Relaxed structures: P-421c Pd4Se(110) on Im-3m W(110)

1 cell of Pd4Se(110) on 6 of W(110), with [001] along [1-1-1]; the film is strained by +4.1% and −3.6% in the plane and +0.3% along its normal. The learned potential PET-MAD placed the film on the substrate, for up to three pairs of terminations. DFT then relaxed up to 6 Å on each side of the interface, with the rest of the substrate held and the rest of the film rigid, and the same atoms of each slab alone.

The interface (32 Pd, 8 Se and 36 W atoms), relaxed in r2SCAN+rVV10:
76
Lattice="-5.4713 0 0 0 -7.7376 0 0 0 40.32" pbc="T T F"
W -4.559 -6.445 6.974
W -1.823 -6.445 6.974
W -5.47 -3.866 6.974
W -2.735 -3.866 6.974
W -3.647 -1.287 6.974
W -0.911 -1.287 6.974
W -5.47 -7.736 9.125
W -2.734 -7.736 9.125
W -3.646 -5.157 9.125
W -0.911 -5.157 9.125
W -4.558 -2.578 9.125
W -1.823 -2.578 9.125
W -4.559 -6.448 11.353
W -1.824 -6.448 11.353
W -2.736 -3.869 11.353
W 0 -3.869 11.353
W -3.647 -1.29 11.353
W -0.912 -1.29 11.353
W -0.002 -7.737 13.588
W -3.649 -5.157 13.586
W -0.914 -5.159 13.587
W -4.563 -2.576 13.586
W -1.828 -2.576 13.587
W -2.737 0.001 13.589
W -1.828 -6.451 15.826
W -4.566 -6.449 15.828
W -2.748 -3.859 15.816
W -0.013 -3.862 15.816
W -3.657 -1.278 15.834
W -0.92 -1.279 15.831
W -0.947 -5.155 18.017
W -3.676 -5.148 18.016
W -4.609 -2.571 18.023
W -1.867 -2.554 18.037
W -2.734 -7.716 18.072
W -0.001 -7.73 18.092
Pd -5.104 -4.166 20.096
Pd -2.372 -4.131 20.086
Pd -3.362 -1.57 20.147
Pd -1.323 -6.701 20.238
Pd -4.045 -6.644 20.185
Pd -0.626 -1.633 20.202
Pd -1.051 -4.738 22.412
Pd -3.762 -3.704 22.421
Se -3.068 -6.162 22.526
Pd -2.339 -0.763 22.516
Pd -5.09 -0.005 22.477
Se -0.306 -2.328 22.628
Pd -4.728 -5.658 24.268
Pd -2.001 -2.861 24.3
Pd -0.31 -0.774 25.131
Pd -3.048 -0.001 25.134
Se -1.188 -6.192 25.673
Se -3.92 -2.323 25.674
Pd -3.048 -4.644 26.214
Pd -0.313 -3.87 26.212
Pd -4.757 -6.756 27.143
Pd -2.018 -1.756 27.142
Pd -2.021 -6.758 27.928
Pd -4.757 -1.757 27.931
Pd -0.349 -4.645 28.882
Pd -3.085 -3.87 28.881
Se -3.922 -6.172 29.389
Se -1.188 -2.342 29.389
Pd -3.078 -0.744 29.891
Pd -0.343 -0.032 29.887
Pd -2.066 -5.693 30.911
Pd -4.801 -2.82 30.912
Pd -4.855 -5.771 31.612
Pd -2.116 -2.74 31.612
Pd -0.336 -0.737 32.569
Pd -3.076 -0.028 32.572
Se -1.216 -6.237 33.259
Se -3.947 -2.274 33.254
Pd -3.088 -4.633 33.372
Pd -0.352 -3.88 33.373

The strained slab of P-421c Pd4Se(110) alone (32 Pd and 8 Se atoms), relaxed in r2SCAN+rVV10:
40
Lattice="-5.4713 0 0 0 -7.7376 0 0 0 26.88" pbc="T T F"
Pd -4.984 -7.159 6.77
Pd -2.242 -1.38 6.773
Pd -2.07 -6.543 7.44
Pd -4.802 -1.996 7.437
Pd -0.31 -4.612 8.152
Pd -3.047 -3.931 8.157
Se -4.037 -6.196 8.736
Se -1.298 -2.35 8.736
Pd -3.185 -0.766 9.365
Pd -0.45 -0.041 9.362
Pd -2.073 -5.61 10.237
Pd -4.808 -2.939 10.239
Pd -4.79 -5.658 11.027
Pd -2.053 -2.891 11.026
Pd -0.368 -0.791 11.94
Pd -3.106 -0.018 11.941
Se -1.246 -6.209 12.481
Se -3.978 -2.341 12.482
Pd -3.106 -4.661 13.022
Pd -0.371 -3.888 13.02
Pd -4.815 -6.773 13.951
Pd -2.076 -1.773 13.95
Pd -2.079 -6.775 14.736
Pd -4.815 -1.775 14.739
Pd -0.407 -4.662 15.69
Pd -3.142 -3.887 15.688
Se -3.98 -6.19 16.197
Se -1.246 -2.359 16.197
Pd -3.136 -0.762 16.699
Pd -0.401 -0.049 16.695
Pd -2.124 -5.71 17.719
Pd -4.859 -2.838 17.72
Pd -4.913 -5.789 18.42
Pd -2.174 -2.757 18.42
Pd -0.394 -0.755 19.376
Pd -3.134 -0.045 19.38
Se -1.274 -6.255 20.067
Se -4.005 -2.291 20.062
Pd -3.146 -4.65 20.18
Pd -0.41 -3.898 20.181

The interface (32 Pd, 8 Se and 36 W atoms), relaxed in r2SCAN+rVV10:
76
Lattice="-5.4713 0 0 0 -7.7376 0 0 0 40.32" pbc="T T F"
W -4.559 -6.445 6.767
W -1.823 -6.445 6.767
W -5.47 -3.866 6.767
W -2.735 -3.866 6.767
W -3.647 -1.287 6.767
W -0.911 -1.287 6.767
W -5.47 -7.736 8.918
W -2.734 -7.736 8.918
W -3.646 -5.157 8.918
W -0.911 -5.157 8.918
W -4.558 -2.578 8.918
W -1.823 -2.578 8.918
W -4.559 -6.448 11.146
W -1.824 -6.448 11.146
W -2.736 -3.869 11.146
W 0 -3.869 11.146
W -3.647 -1.29 11.146
W -0.912 -1.29 11.146
W -3.647 -5.16 13.375
W -0.911 -5.159 13.38
W -4.559 -2.58 13.376
W -1.828 -2.578 13.381
W -5.469 -0.003 13.382
W -2.736 -0.003 13.376
W -4.554 -6.455 15.605
W -1.814 -6.443 15.613
W -2.743 -3.865 15.601
W -0.006 -3.873 15.625
W -0.907 -1.295 15.604
W -3.647 -1.292 15.654
W -2.682 -7.705 17.823
W -3.645 -5.165 17.768
W -0.932 -5.154 17.829
W -1.807 -2.584 17.816
W -0.025 -0.021 17.814
W -4.594 -2.597 17.872
Pd -4.782 -6.298 19.793
Pd -2.761 -3.87 19.828
Pd -0.826 -1.49 20.002
Pd -3.579 -1.085 19.991
Se -1.93 -7.132 21.208
Se -4.698 -3.121 21.235
Pd -0.886 -4.881 21.459
Pd -3.601 -5.425 21.984
Pd -5.351 -7.665 22.458
Pd -2.591 -2.596 22.493
Pd -2.674 -7.66 23.426
Pd -5.385 -2.564 23.441
Pd -0.999 -5.45 24.216
Pd -3.729 -4.627 24.475
Se -4.619 -6.997 24.838
Se -1.859 -3.111 24.855
Pd -3.731 -1.583 25.402
Pd -0.996 -0.81 25.4
Pd -2.701 -6.433 26.331
Pd -5.441 -3.695 26.331
Pd -5.44 -6.434 27.119
Pd -2.704 -3.697 27.117
Pd -0.993 -1.582 28.047
Pd -3.732 -0.809 28.049
Se -1.871 -7 28.589
Se -4.603 -3.131 28.59
Pd -3.77 -5.442 29.07
Pd -1.034 -4.687 29.067
Pd -5.462 -7.541 30.101
Pd -2.725 -2.588 30.101
Pd -2.78 -7.475 30.786
Pd -0.044 -2.65 30.786
Pd -1.024 -5.398 31.7
Pd -3.762 -4.725 31.704
Se -4.737 -6.948 32.475
Se -2.002 -3.182 32.477
Pd -3.773 -1.51 32.687
Pd -1.038 -0.879 32.688
Pd -2.646 -6.578 33.571
Pd -5.383 -3.545 33.573

The strained slab of P-421c Pd4Se(110) alone (32 Pd and 8 Se atoms), relaxed in r2SCAN+rVV10:
40
Lattice="-5.4713 0 0 0 -7.7376 0 0 0 26.88" pbc="T T F"
Pd -0.566 -6.649 6.803
Pd -3.304 -3.433 6.802
Se -2.985 -6.792 7.159
Se -0.253 -3.296 7.153
Pd -1.625 -1.294 7.455
Pd -4.361 -1.053 7.455
Pd -4.464 -5.255 8.461
Pd -1.729 -4.827 8.461
Pd -0.24 -7.585 9.411
Pd -2.979 -2.497 9.411
Pd -2.883 -7.361 9.661
Pd -0.151 -2.721 9.656
Pd -0.982 -5.438 10.977
Pd -3.719 -4.644 10.979
Se -4.568 -7 11.46
Se -1.833 -3.083 11.457
Pd -3.746 -1.56 11.971
Pd -1.011 -0.786 11.969
Pd -2.715 -6.41 12.9
Pd -5.455 -3.672 12.901
Pd -5.455 -6.411 13.689
Pd -2.719 -3.674 13.686
Pd -1.008 -1.559 14.617
Pd -3.746 -0.786 14.619
Se -1.885 -6.977 15.158
Se -4.617 -3.108 15.159
Pd -3.784 -5.419 15.64
Pd -1.048 -4.664 15.637
Pd -0.005 -7.518 16.67
Pd -2.739 -2.565 16.671
Pd -2.794 -7.452 17.355
Pd -0.059 -2.627 17.356
Pd -1.038 -5.375 18.269
Pd -3.776 -4.702 18.273
Se -4.752 -6.925 19.044
Se -2.017 -3.159 19.046
Pd -3.787 -1.487 19.257
Pd -1.052 -0.856 19.257
Pd -2.66 -6.555 20.14
Pd -5.398 -3.522 20.142
